Relaxed structures from a DFT study of these cases:
- a Se vacancy with added 2 H near the interface of amorphous HfO2 on monolayer WSe2
- a Se vacancy near the interface of amorphous HfO2 on monolayer WSe2

They can include metastable forms and reference structures, such as a clean host or a free molecule. Learned potentials proposed many of the starting structures, and made any amorphous part.

A periodic cell (H10Hf50O104Se31W16, charge +1, net moment 1 μB), relaxed in r2SCAN+rVV10:
211
Lattice="13.1978 0 0 0 11.4296 0 0 0 20.1295" pbc="T T T"
Se 5.207 0.619 1.411
Se 6.911 3.459 1.409
Se 8.533 0.545 1.515
Se 0.255 3.422 1.55
Se 3.492 3.427 1.484
Se 10.22 3.418 1.527
Se 5.19 6.302 1.486
Se 8.554 6.335 1.508
Se 3.522 9.194 1.536
Se 6.915 9.184 1.502
Se 1.904 0.534 1.561
Se 11.829 0.566 1.586
Se 1.894 6.317 1.558
Se 11.845 6.29 1.562
Se 0.264 9.152 1.58
Se 10.206 9.169 1.569
W 5.236 2.518 3.025
W 8.516 2.475 3.134
W 6.877 5.342 3.115
W 5.221 8.236 3.131
W 6.764 11.067 3.13
W 1.906 2.443 3.201
W 11.818 2.473 3.238
W 0.272 5.329 3.227
W 3.556 5.337 3.158
W 10.179 5.33 3.189
W 1.93 8.214 3.239
W 8.526 8.226 3.2
W 11.826 8.186 3.244
W 3.677 11.063 3.168
W 10.159 11.058 3.24
W 0.278 11.041 3.264
H 5.24 0.149 4.147
Se 6.864 3.396 4.743
Se 8.401 0.595 4.829
Se 3.599 3.379 4.758
Se 5.231 6.307 4.763
Se 8.496 6.281 4.818
Se 6.825 9.194 4.831
Se 2.022 0.552 4.874
Se 11.809 0.58 4.924
Se 0.275 3.422 4.891
Se 10.13 3.425 4.855
Se 1.936 6.279 4.87
Se 11.808 6.266 4.898
Se 0.279 9.136 4.926
Se 3.639 9.187 4.862
Se 10.158 9.15 4.904
H 4.741 3.481 6.477
H 5.855 6.656 7.037
O 5.344 3.462 7.245
H 2.846 5.709 7.203
H 8.51 7.051 7.309
H 0.425 0.392 7.497
O 1.036 2.149 7.746
O 3.576 6.113 7.693
O 0.166 10.906 7.695
O 11.062 2.505 7.823
O 6.182 6.306 7.88
O 8.427 7.743 7.98
O 4.089 1.005 8.229
Hf 6.063 1.702 8.15
O 2.86 9.444 8.155
O 8.039 1.362 8.443
O 13.167 5.081 8.477
O 1.085 7.707 8.531
Hf 12.763 3.207 8.602
Hf 5.011 4.832 8.847
O 11.979 8.676 8.892
O 10.727 6.425 9.011
O 6.079 11.241 8.989
Hf 2.461 1.929 9.074
Hf 3.032 7.598 9.076
Hf 0.682 9.695 9.094
O 3.229 3.861 9.192
Hf 10.048 8.292 9.288
O 5.089 8.632 9.261
Hf 4.107 10.525 9.272
Hf 10.014 2.036 9.362
Hf 12.774 6.73 9.539
Hf 6.861 7.522 9.467
O 5.922 2.984 9.613
O 8.836 3.756 9.592
O 9.938 11.204 9.717
O 2.145 0.011 9.775
O 8.145 9.216 9.834
Hf 7.897 11.243 9.904
O 0.876 2.914 10.231
O 6.556 5.477 10.208
O 4.244 6.242 10.161
O 11.784 1.338 10.315
O 11.355 3.656 10.307
Hf 9.97 5.211 10.576
O 1.749 6.25 10.596
O 2.315 9.062 10.589
O 8.83 7.047 10.703
O 13.11 10.589 10.915
Hf 7.383 3.351 11.034
Hf 2.337 4.347 11.042
O 8.466 1.471 11.082
O 3.229 2.127 11.106
O 13.179 8.03 11.169
O 10.534 8.981 11.204
O 4.301 10.79 11.342
O 11.62 6.085 11.378
Hf 11.215 11.093 11.373
O 6.426 7.877 11.556
O 7.105 10.518 11.677
Hf 12.651 2.641 11.818
Hf 1.756 11.021 11.823
Hf 5.295 6.1 11.922
O 8.891 4.381 12.104
Hf 1.773 7.754 12.115
Hf 8.485 8.744 12.066
O 6.323 1.897 12.208
O 3.801 4.736 12.334
Hf 4.42 1.308 12.427
O 0.877 4.234 12.396
O 6.365 4.436 12.527
O 3.864 7.836 12.458
O 0.804 1.259 12.641
Hf 11.741 7.668 12.644
Hf 5.309 9.397 12.595
O 11.303 1.229 12.777
O 9.401 10.677 12.863
Hf 7.675 0.535 13.119
O 1.402 9.514 13.142
O 11.786 3.722 13.335
O 2.986 0.184 13.364
O 9.781 8.062 13.49
O 0.477 7.094 13.572
O 11.938 9.557 13.634
O 5.638 11.327 13.608
O 7.175 8.951 13.687
O 8.572 2.28 13.764
Hf 7.882 4.259 13.942
O 3.711 2.516 13.96
Hf 0.043 5.064 14.14
O 11.47 6.216 14.144
O 5.271 6.33 14.051
O 8.015 6.26 14.075
Hf 10.55 2.414 14.259
Hf 4.311 4.381 14.429
Hf 1.899 1.553 14.463
O 2.714 5.617 14.563
O 4.823 9.029 14.613
O 0.699 3.137 14.832
Hf 10.257 10.058 14.775
Hf 0.361 9.434 15.041
O 6.271 3.907 15.074
O 9.633 4.279 15.137
Hf 6.671 7.565 15.091
O 7.728 11.363 15.098
Hf 9.782 6.517 15.155
Hf 3.518 7.316 15.241
O 10.211 0.673 15.312
O 1.238 11.262 15.43
Hf 5.651 10.754 15.549
O 2.073 8.615 15.759
O 10.173 8.376 15.927
O 11.948 10.341 16.002
O 11.524 2.608 16.1
O 13.175 5.202 16.154
O 7.973 6.833 16.431
O 5.212 7.121 16.391
O 2.311 2.095 16.468
O 4.245 3.992 16.512
O 6.091 1.151 16.624
O 6.717 9.349 16.554
O 12.897 8.036 16.815
O 4.029 11.086 16.788
Hf 8.335 0.791 16.926
O 8.155 2.872 16.856
Hf 0.261 3.227 16.9
O 2.966 6.598 17.05
Hf 11.418 0.589 17.148
Hf 6.219 3.4 17.066
O 10.243 5.858 17.088
O 9.633 10.614 17.179
Hf 10.119 3.741 17.26
Hf 1.967 0.159 17.401
O 0.107 1.199 17.595
Hf 1.7 8.021 17.813
Hf 10.831 8.914 17.791
Hf 12.392 6.137 17.904
O 9.987 1.703 17.997
O 6.465 5.142 18.041
Hf 3.232 3.126 18.081
O 11.924 4.111 18.168
Hf 4.753 6.489 18.212
Hf 8.18 6.433 18.321
O 1.404 9.963 18.306
Hf 5.102 0.505 18.408
O 1.436 3.772 18.373
O 7.323 0.058 18.52
Hf 7.118 9.435 18.512
O 5.245 2.586 18.648
O 8.895 8.364 18.589
O 11.773 10.549 18.694
O 3.132 1.133 18.778
O 9.027 4.58 18.915
O 0.834 6.625 18.864
O 11.314 7.433 18.945
O 6.479 7.505 18.886
O 3.623 8.098 18.898
H 12.719 10.421 18.905
O 3.63 4.992 19.109
H 4.144 8.932 19.095
O 5.279 10.068 19.097
H 2.705 5.305 19.19
H 8.498 3.986 19.466

A periodic cell (H10Hf50O104Se31W16, charge +1, net moment 1 μB), relaxed in r2SCAN+rVV10:
211
Lattice="13.1978 0 0 0 11.4296 0 0 0 20.1295" pbc="T T T"
Se 5.257 0.601 1.412
Se 8.624 0.596 1.442
Se 1.917 0.579 1.534
Se 3.559 3.439 1.523
Se 6.869 3.442 1.474
Se 0.276 3.467 1.534
Se 10.234 3.452 1.518
Se 5.213 6.332 1.514
Se 8.56 6.329 1.511
Se 6.949 9.17 1.469
Se 10.237 9.179 1.547
Se 11.87 0.598 1.563
Se 1.935 6.345 1.567
Se 11.869 6.314 1.557
Se 0.301 9.176 1.571
Se 3.556 9.245 1.556
W 6.933 11.103 3.046
W 5.187 2.419 3.121
W 8.547 2.48 3.129
W 6.886 5.355 3.142
W 5.252 8.286 3.142
W 1.915 2.48 3.194
W 11.841 2.503 3.22
W 0.296 5.362 3.225
W 3.584 5.366 3.185
W 10.2 5.355 3.187
W 8.557 8.238 3.18
W 11.857 8.214 3.23
W 1.958 8.253 3.238
W 10.198 11.086 3.207
W 3.638 11.197 3.166
W 0.308 11.077 3.251
H 4.863 0.867 4.156
Se 8.469 0.612 4.821
Se 3.57 3.417 4.796
Se 6.878 3.383 4.751
Se 10.153 3.447 4.846
Se 8.522 6.307 4.822
Se 5.255 6.356 4.783
Se 3.662 9.281 4.843
Se 6.877 9.268 4.798
Se 1.997 0.615 4.894
Se 11.831 0.607 4.9
Se 0.283 3.457 4.884
Se 1.954 6.323 4.877
Se 11.83 6.3 4.892
Se 0.304 9.17 4.916
Se 10.187 9.178 4.879
H 4.75 3.487 6.485
H 5.855 6.654 7.044
H 2.839 5.707 7.216
O 5.35 3.47 7.253
H 8.502 7.063 7.311
H 0.413 0.399 7.506
O 3.571 6.114 7.7
O 0.16 10.91 7.699
O 1.029 2.154 7.752
O 11.055 2.507 7.828
O 6.178 6.307 7.89
O 8.419 7.75 7.987
O 4.083 1.01 8.232
Hf 6.058 1.705 8.158
O 2.853 9.446 8.162
O 8.033 1.362 8.448
O 13.159 5.083 8.483
O 1.078 7.71 8.536
Hf 12.755 3.21 8.609
Hf 5.006 4.836 8.856
O 11.973 8.679 8.898
O 10.72 6.428 9.017
O 6.072 11.245 8.997
Hf 2.454 1.932 9.079
Hf 3.026 7.601 9.082
Hf 0.676 9.698 9.098
O 3.224 3.863 9.197
Hf 10.041 8.296 9.295
O 5.082 8.635 9.268
Hf 4.101 10.528 9.277
Hf 10.007 2.037 9.367
Hf 12.767 6.734 9.544
Hf 6.855 7.525 9.474
O 5.915 2.985 9.622
O 8.829 3.756 9.599
O 9.931 11.204 9.723
O 2.139 0.014 9.779
O 8.138 9.218 9.844
Hf 7.89 11.245 9.911
O 0.87 2.916 10.237
O 6.549 5.479 10.217
O 4.237 6.246 10.168
O 11.778 1.339 10.319
O 11.348 3.658 10.313
Hf 9.963 5.214 10.581
O 1.742 6.252 10.601
O 2.306 9.064 10.595
O 8.822 7.048 10.708
O 13.103 10.59 10.919
Hf 7.377 3.351 11.042
Hf 2.329 4.349 11.048
O 8.459 1.472 11.088
O 3.223 2.128 11.111
O 13.171 8.03 11.176
O 10.526 8.982 11.21
O 4.293 10.792 11.348
O 11.612 6.085 11.384
Hf 11.209 11.094 11.378
O 6.418 7.879 11.563
O 7.096 10.519 11.684
Hf 12.643 2.643 11.824
Hf 1.75 11.021 11.827
Hf 5.288 6.103 11.929
O 8.884 4.383 12.11
Hf 1.765 7.755 12.121
Hf 8.477 8.746 12.073
O 6.316 1.897 12.214
O 3.793 4.738 12.339
Hf 4.413 1.309 12.432
O 0.869 4.236 12.402
O 6.356 4.436 12.534
O 3.856 7.837 12.464
O 0.796 1.26 12.645
Hf 5.301 9.399 12.601
Hf 11.733 7.669 12.651
O 11.296 1.23 12.782
O 9.393 10.678 12.87
Hf 7.667 0.535 13.128
O 1.395 9.515 13.148
O 11.778 3.723 13.341
O 2.979 0.185 13.368
O 9.773 8.064 13.497
O 0.469 7.097 13.58
O 11.93 9.557 13.639
O 5.629 11.327 13.616
O 7.166 8.952 13.695
O 8.564 2.281 13.769
Hf 7.874 4.26 13.947
O 3.702 2.518 13.965
Hf 0.035 5.065 14.147
O 5.263 6.331 14.056
O 8.006 6.262 14.081
O 11.462 6.216 14.151
Hf 10.542 2.414 14.264
Hf 4.303 4.383 14.432
Hf 1.89 1.554 14.467
O 2.704 5.618 14.568
O 4.814 9.029 14.619
O 0.689 3.137 14.837
Hf 10.25 10.057 14.781
Hf 0.354 9.432 15.046
O 6.263 3.905 15.078
O 9.625 4.279 15.142
Hf 6.661 7.566 15.098
O 7.72 11.362 15.105
Hf 9.773 6.516 15.162
Hf 3.507 7.317 15.248
O 10.204 0.672 15.316
O 1.23 11.262 15.433
Hf 5.644 10.752 15.557
O 2.065 8.616 15.768
O 10.167 8.375 15.934
O 11.942 10.34 16.007
O 11.515 2.607 16.105
O 13.166 5.202 16.161
O 7.964 6.831 16.436
O 5.2 7.12 16.396
O 2.303 2.095 16.471
O 4.237 3.997 16.516
O 6.083 1.151 16.631
O 6.706 9.348 16.564
O 12.889 8.034 16.824
O 4.021 11.086 16.794
Hf 8.327 0.788 16.934
O 8.148 2.869 16.86
Hf 0.251 3.227 16.905
Hf 6.211 3.398 17.068
O 10.232 5.856 17.095
O 2.954 6.596 17.057
Hf 11.411 0.587 17.152
O 9.627 10.614 17.183
Hf 10.11 3.739 17.266
Hf 1.96 0.157 17.403
O 0.1 1.198 17.599
Hf 1.69 8.019 17.823
Hf 10.819 8.913 17.799
Hf 12.384 6.136 17.911
O 9.98 1.701 18.003
O 6.455 5.138 18.046
Hf 3.224 3.127 18.08
O 11.915 4.109 18.173
Hf 4.74 6.484 18.215
Hf 8.169 6.431 18.325
O 1.397 9.964 18.311
Hf 5.093 0.508 18.414
O 1.428 3.771 18.378
O 7.315 0.057 18.528
Hf 7.103 9.432 18.527
O 8.882 8.363 18.593
O 5.234 2.589 18.65
O 11.767 10.547 18.698
O 3.123 1.136 18.781
O 9.012 4.575 18.919
O 0.823 6.624 18.875
O 6.464 7.5 18.883
O 3.611 8.091 18.91
H 12.713 10.418 18.905
O 11.3 7.429 18.951
O 3.619 4.987 19.123
H 4.126 8.924 19.115
O 5.266 10.072 19.106
H 2.695 5.302 19.202
H 8.482 3.979 19.466

A periodic cell (H10Hf50O104Se31W16, charge +2), relaxed in r2SCAN+rVV10:
211
Lattice="13.1978 0 0 0 11.4296 0 0 0 20.1295" pbc="T T T"
Se 5.206 0.597 1.392
Se 1.895 0.543 1.535
Se 8.542 0.554 1.489
Se 0.258 3.434 1.539
Se 3.546 3.42 1.518
Se 6.849 3.445 1.457
Se 10.208 3.429 1.523
Se 5.19 6.322 1.512
Se 8.535 6.332 1.523
Se 3.517 9.212 1.536
Se 6.914 9.2 1.511
Se 11.826 0.571 1.572
Se 1.906 6.317 1.56
Se 11.838 6.294 1.558
Se 0.264 9.151 1.571
Se 10.198 9.166 1.562
W 5.227 2.419 3.098
W 8.505 2.468 3.132
W 6.861 5.348 3.146
W 5.215 8.274 3.145
W 6.811 11.128 3.114
W 1.912 2.445 3.191
W 11.817 2.477 3.226
W 0.272 5.337 3.223
W 3.561 5.348 3.182
W 10.172 5.337 3.192
W 1.925 8.223 3.238
W 8.524 8.234 3.206
W 11.823 8.192 3.239
W 3.633 11.117 3.152
W 10.16 11.065 3.232
W 0.274 11.048 3.255
H 5.244 0.636 4.053
Se 8.431 0.61 4.838
Se 3.58 3.382 4.776
Se 6.865 3.39 4.762
Se 5.223 6.34 4.786
Se 8.497 6.29 4.831
Se 6.83 9.246 4.822
Se 1.993 0.573 4.877
Se 11.809 0.588 4.913
Se 0.274 3.426 4.88
Se 10.127 3.426 4.85
Se 1.927 6.292 4.878
Se 11.808 6.272 4.896
Se 0.273 9.145 4.922
Se 3.622 9.236 4.852
Se 10.162 9.158 4.902
H 4.712 3.471 6.516
H 5.815 6.692 7.058
O 5.356 3.471 7.245
H 2.788 5.649 7.325
H 8.518 7.03 7.339
H 0.422 0.403 7.517
O 1.03 2.159 7.744
O 3.561 6.104 7.688
O 0.173 10.906 7.676
O 11.06 2.514 7.822
O 6.164 6.325 7.883
O 8.428 7.745 7.984
O 2.869 9.447 8.142
O 4.082 1.015 8.222
Hf 6.054 1.712 8.18
O 8.033 1.368 8.441
O 13.168 5.092 8.462
O 1.084 7.719 8.527
Hf 12.759 3.221 8.609
Hf 5.009 4.846 8.857
O 11.978 8.686 8.891
O 10.728 6.433 9.013
O 6.07 11.253 9.009
Hf 2.454 1.937 9.078
Hf 3.031 7.609 9.079
Hf 0.676 9.703 9.095
O 3.227 3.867 9.187
Hf 10.049 8.301 9.297
O 5.084 8.635 9.267
Hf 4.1 10.532 9.275
Hf 10.014 2.046 9.368
Hf 12.776 6.737 9.54
Hf 6.861 7.535 9.476
O 5.914 3.001 9.631
O 8.836 3.766 9.596
O 9.94 11.216 9.721
O 2.14 0.016 9.768
O 8.145 9.226 9.833
Hf 7.899 11.252 9.909
O 0.876 2.928 10.233
O 6.553 5.497 10.207
O 4.226 6.239 10.171
O 11.783 1.351 10.321
O 11.358 3.67 10.306
Hf 9.971 5.222 10.582
O 1.734 6.258 10.595
O 2.318 9.068 10.579
O 8.831 7.057 10.71
O 13.113 10.602 10.913
Hf 7.388 3.361 11.043
Hf 2.338 4.36 11.045
O 8.467 1.482 11.083
O 3.225 2.128 11.105
O 13.178 8.045 11.168
O 10.534 8.991 11.209
O 4.289 10.799 11.346
O 11.623 6.096 11.38
Hf 11.217 11.103 11.379
O 6.423 7.888 11.559
O 7.106 10.527 11.679
Hf 12.652 2.654 11.826
Hf 1.761 11.038 11.822
Hf 5.291 6.11 11.927
O 8.896 4.388 12.11
Hf 1.77 7.766 12.114
Hf 8.485 8.755 12.073
O 6.325 1.909 12.214
O 3.801 4.741 12.341
Hf 4.421 1.322 12.431
O 0.88 4.245 12.403
O 6.369 4.451 12.529
O 3.86 7.843 12.456
O 0.805 1.272 12.645
Hf 11.741 7.678 12.646
Hf 5.303 9.406 12.593
O 11.306 1.239 12.785
O 9.401 10.688 12.867
Hf 7.676 0.545 13.122
O 1.406 9.529 13.14
O 11.79 3.732 13.345
O 2.987 0.198 13.369
O 9.782 8.076 13.498
O 0.479 7.111 13.576
O 11.938 9.572 13.631
O 5.637 11.336 13.604
O 7.17 8.961 13.691
O 8.574 2.289 13.771
Hf 7.884 4.268 13.946
O 3.711 2.527 13.966
O 5.265 6.338 14.053
O 8.016 6.27 14.076
Hf 0.047 5.076 14.15
O 11.472 6.228 14.151
Hf 10.552 2.422 14.266
Hf 4.307 4.394 14.433
Hf 1.899 1.565 14.466
O 2.707 5.628 14.571
O 4.815 9.038 14.611
O 0.702 3.151 14.845
Hf 10.26 10.065 14.775
Hf 0.364 9.45 15.033
O 6.27 3.917 15.077
O 9.634 4.29 15.147
Hf 6.665 7.57 15.085
O 7.726 11.368 15.101
Hf 9.782 6.527 15.159
Hf 3.509 7.328 15.246
O 10.204 0.681 15.325
O 1.239 11.272 15.433
Hf 5.65 10.761 15.539
O 2.061 8.622 15.772
O 10.172 8.386 15.933
O 11.951 10.35 16.004
O 11.525 2.615 16.109
O 13.171 5.213 16.169
O 7.967 6.845 16.43
O 5.205 7.132 16.392
O 2.315 2.101 16.475
O 4.245 4.011 16.522
O 6.71 9.354 16.549
O 6.09 1.162 16.619
O 12.884 8.043 16.844
O 4.03 11.09 16.787
Hf 8.34 0.796 16.924
O 8.157 2.879 16.868
Hf 0.259 3.239 16.91
Hf 6.218 3.403 17.063
O 10.231 5.87 17.104
O 2.96 6.608 17.06
Hf 11.419 0.594 17.155
O 9.636 10.62 17.197
Hf 10.12 3.747 17.265
Hf 1.964 0.164 17.404
O 0.11 1.205 17.603
Hf 1.693 8.027 17.825
Hf 10.836 8.919 17.795
Hf 12.387 6.148 17.919
O 9.99 1.711 18.009
O 6.466 5.144 18.049
Hf 3.233 3.129 18.079
O 11.921 4.12 18.181
Hf 4.751 6.487 18.206
Hf 8.182 6.437 18.311
O 1.41 9.971 18.325
Hf 5.102 0.508 18.391
O 1.438 3.771 18.391
O 7.32 0.061 18.517
Hf 7.115 9.435 18.495
O 8.889 8.369 18.601
O 5.245 2.587 18.653
O 11.786 10.55 18.701
O 3.134 1.136 18.785
O 9.021 4.583 18.929
O 0.829 6.633 18.887
O 6.473 7.509 18.893
O 3.624 8.092 18.922
H 12.738 10.417 18.882
O 11.305 7.44 18.968
O 3.629 4.993 19.13
H 4.147 8.927 19.102
O 5.282 10.08 19.116
H 2.702 5.306 19.186
H 8.457 3.974 19.424

A periodic cell (H10Hf50O104Se31W16, charge +2), relaxed in r2SCAN+rVV10:
211
Lattice="13.1978 0 0 0 11.4296 0 0 0 20.1295" pbc="T T T"
Se 5.255 0.594 1.454
Se 8.577 0.556 1.526
Se 6.89 3.445 1.5
Se 6.947 9.193 1.546
Se 1.917 0.539 1.583
Se 11.861 0.572 1.606
Se 0.317 3.427 1.591
Se 3.599 3.444 1.564
Se 10.248 3.425 1.563
Se 1.947 6.314 1.605
Se 5.225 6.316 1.566
Se 8.569 6.324 1.562
Se 11.878 6.29 1.587
Se 0.3 9.149 1.607
Se 3.555 9.196 1.56
Se 10.231 9.161 1.596
W 5.293 2.458 3.178
W 8.537 2.469 3.177
W 3.594 5.342 3.248
W 6.902 5.337 3.197
W 10.214 5.336 3.228
W 8.555 8.229 3.243
W 5.249 8.279 3.189
W 3.652 11.06 3.208
W 6.868 11.116 3.165
H 3.686 1.497 3.308
W 1.971 2.46 3.263
W 11.863 2.472 3.268
W 0.308 5.337 3.263
W 1.965 8.225 3.28
W 11.859 8.185 3.272
W 0.293 11.042 3.3
W 10.196 11.066 3.267
H 5.39 0.625 4.128
Se 6.916 3.405 4.842
Se 5.262 6.341 4.828
Se 8.48 0.608 4.885
Se 0.32 3.43 4.931
Se 3.655 3.42 4.922
Se 10.169 3.427 4.889
Se 1.952 6.297 4.923
Se 8.541 6.288 4.871
Se 11.843 6.271 4.936
Se 3.656 9.21 4.917
Se 6.873 9.238 4.87
Se 10.198 9.155 4.935
Se 1.992 0.545 4.951
Se 11.836 0.587 4.959
Se 0.301 9.137 4.962
H 5.707 6.823 7.085
O 5.497 3.467 7.257
H 2.724 5.609 7.411
H 8.531 6.988 7.362
H 0.404 0.392 7.545
O 0.183 10.877 7.643
O 0.974 2.12 7.742
O 3.516 6.1 7.674
O 11.025 2.526 7.812
O 6.098 6.399 7.86
O 8.434 7.723 7.981
O 2.885 9.409 8.137
O 4.058 1.003 8.227
Hf 5.994 1.794 8.185
O 13.148 5.085 8.441
O 7.999 1.399 8.458
O 1.076 7.717 8.524
Hf 12.728 3.213 8.62
Hf 5.014 4.772 8.716
O 11.97 8.679 8.889
O 6.059 11.188 8.948
O 10.722 6.422 9.019
Hf 2.429 1.926 9.063
O 3.2 3.833 9.11
Hf 3.022 7.571 9.118
Hf 0.672 9.691 9.094
Hf 10.045 8.287 9.305
O 5.035 8.562 9.337
Hf 4.101 10.517 9.261
Hf 9.976 2.049 9.358
Hf 12.775 6.726 9.546
Hf 6.862 7.518 9.473
O 8.814 3.778 9.598
O 5.816 2.971 9.742
O 9.913 11.243 9.71
O 2.124 11.425 9.75
O 8.145 9.223 9.828
Hf 7.854 11.25 9.877
O 6.518 5.529 10.138
O 0.879 2.959 10.222
O 4.089 6.057 10.209
O 11.786 1.371 10.286
O 11.348 3.681 10.309
Hf 9.962 5.219 10.597
O 1.654 6.276 10.588
O 2.291 9.067 10.58
O 8.828 7.054 10.72
O 13.1 10.616 10.903
Hf 7.362 3.351 11.028
Hf 2.391 4.401 10.99
O 8.422 1.475 11.088
O 3.204 2.112 11.092
O 13.148 8.064 11.176
O 10.521 9.003 11.208
O 4.28 10.797 11.335
O 11.617 6.098 11.388
Hf 11.204 11.127 11.351
O 6.416 7.867 11.565
O 7.09 10.522 11.668
Hf 12.673 2.682 11.813
Hf 1.753 11.053 11.803
Hf 5.257 6.088 11.883
O 8.91 4.354 12.12
Hf 1.738 7.781 12.115
Hf 8.473 8.766 12.063
O 6.32 1.94 12.286
Hf 4.414 1.328 12.421
O 0.912 4.275 12.381
O 3.797 4.688 12.379
O 3.84 7.826 12.42
O 6.393 4.487 12.491
O 0.797 1.282 12.646
Hf 11.721 7.684 12.649
Hf 5.288 9.392 12.569
O 11.295 1.26 12.751
O 9.393 10.688 12.867
Hf 7.667 0.544 13.112
O 1.398 9.549 13.136
O 2.981 0.2 13.355
O 11.824 3.734 13.357
O 9.765 8.074 13.499
O 0.466 7.155 13.607
O 11.926 9.573 13.636
O 5.626 11.321 13.589
O 7.155 8.957 13.688
O 8.582 2.27 13.796
Hf 7.874 4.245 13.93
O 3.711 2.507 13.986
O 5.234 6.323 14.042
Hf 0.079 5.084 14.145
O 8.01 6.248 14.076
O 11.475 6.224 14.152
Hf 10.562 2.421 14.251
Hf 4.275 4.392 14.433
Hf 1.899 1.558 14.46
O 2.666 5.631 14.578
O 4.793 9.022 14.593
Hf 10.25 10.054 14.772
O 0.73 3.166 14.852
Hf 0.361 9.442 15.015
O 6.245 3.9 15.056
O 9.633 4.282 15.144
Hf 9.779 6.513 15.148
Hf 6.648 7.544 15.053
O 7.724 11.351 15.096
Hf 3.492 7.324 15.249
O 10.224 0.673 15.312
O 1.239 11.264 15.432
Hf 5.645 10.746 15.516
O 2.047 8.617 15.789
O 10.178 8.369 15.933
O 11.955 10.326 16.014
O 11.533 2.608 16.105
O 13.167 5.212 16.177
O 7.954 6.852 16.418
O 5.195 7.122 16.385
O 2.317 2.086 16.483
O 4.233 4.021 16.538
O 6.687 9.34 16.543
O 6.084 1.153 16.604
O 4.031 11.071 16.785
Hf 8.339 0.785 16.908
O 8.15 2.873 16.868
Hf 0.258 3.239 16.907
O 12.873 8.027 16.881
Hf 6.208 3.387 17.041
Hf 11.422 0.585 17.14
O 10.208 5.863 17.111
O 2.952 6.605 17.073
O 9.637 10.607 17.177
Hf 10.117 3.735 17.255
Hf 1.959 0.151 17.401
O 0.11 1.195 17.603
Hf 1.681 8.018 17.841
Hf 10.845 8.907 17.787
Hf 12.381 6.139 17.933
O 9.988 1.698 17.996
O 6.47 5.128 18.037
Hf 3.23 3.113 18.079
O 11.913 4.111 18.184
Hf 4.752 6.465 18.195
Hf 8.189 6.426 18.286
O 1.417 9.963 18.349
Hf 5.101 0.492 18.372
O 1.437 3.758 18.401
O 7.32 0.044 18.501
Hf 7.107 9.416 18.475
O 5.248 2.568 18.648
O 8.882 8.362 18.602
O 11.775 10.547 18.708
O 3.136 1.118 18.792
O 9.018 4.569 18.937
O 0.822 6.623 18.914
O 6.468 7.491 18.895
H 12.729 10.416 18.883
O 11.288 7.427 18.982
O 3.626 8.066 18.954
H 4.149 8.902 19.119
O 3.634 4.978 19.154
H 2.707 5.292 19.199
O 5.29 10.082 19.152
H 8.423 3.954 19.384
